Relaxed crystal structures

Hf4InC2 (Cmcm), relaxed in r2SCAN:
{"group": "Cmcm", "cell": {"a": 3.4, "b": 11.436, "c": 11.972}, "sites": [["Hf", "4a", 0, 0, 0], ["Hf", "4c", 0, 0.41, 0.25], ["Hf", "8f", 0, 0.2573, 0.6023], ["In", "4c", 0, 0.1084, 0.25], ["C", "8f", 0, 0.3648, 0.0591]]}
